Relaxed crystal structures

LiTiS2 (P-3m1), relaxed in vdW-DF3-opt2:
{"group": "P-3m1", "cell": {"a": 3.41, "c": 6.153}, "sites": [["Ti", "1a", 0, 0, 0], ["Li", "1b", 0, 0, 0.5], ["S", "2d", "1/3", "2/3", 0.2393]]}

TiTeS (P-3m1), relaxed in vdW-DF3-opt2:
{"group": "P-3m1", "cell": {"a": 3.528, "c": 12.285}, "sites": [["Ti", "1a", 0, 0, 0], ["Ti", "1b", 0, 0, 0.5], ["S", "2d", "1/3", "2/3", 0.1118], ["Te", "2d", "1/3", "2/3", 0.6491]]}

TiTeS (P3m1), relaxed in vdW-DF3-opt2:
{"group": "P3m1", "cell": {"a": 3.552, "c": 6.22}, "sites": [["Ti", "1a", 0, 0, 0], ["S", "1b", "1/3", "2/3", 0.2005], ["Te", "1c", "2/3", "1/3", 0.6956]]}

TiS2 (R-3m), relaxed in vdW-DF3-opt2:
{"group": "R-3m", "cell": {"a": 3.383, "c": 18.564}, "sites": [["Ti", "3a", 0, 0, 0], ["S", "6c", 0, 0, 0.4099]]}

Ti2S3 (R3m), relaxed in vdW-DF3-opt2:
{"group": "R3m", "cell": {"a": 3.375, "c": 26.597}, "sites": [["Ti", "3a", 0, 0, 0.7263], ["Ti", "3a", 0, 0, 0.606], ["S", "3a", 0, 0, -0.0006], ["S", "3a", 0, 0, 0.445], ["S", "3a", 0, 0, 0.2206]]}

TiS2 (R-3m), relaxed in r2SCAN+rVV10:
{"group": "R-3m", "cell": {"a": 3.411, "c": 17.792}, "sites": [["Ti", "3a", 0, 0, 0], ["S", "6c", 0, 0, 0.2544]]}

TiS2 (R-3m), relaxed in vdW-DF3-opt2:
{"group": "R-3m", "cell": {"a": 3.382, "c": 17.615}, "sites": [["Ti", "3a", 0, 0, 0], ["S", "6c", 0, 0, 0.2525]]}
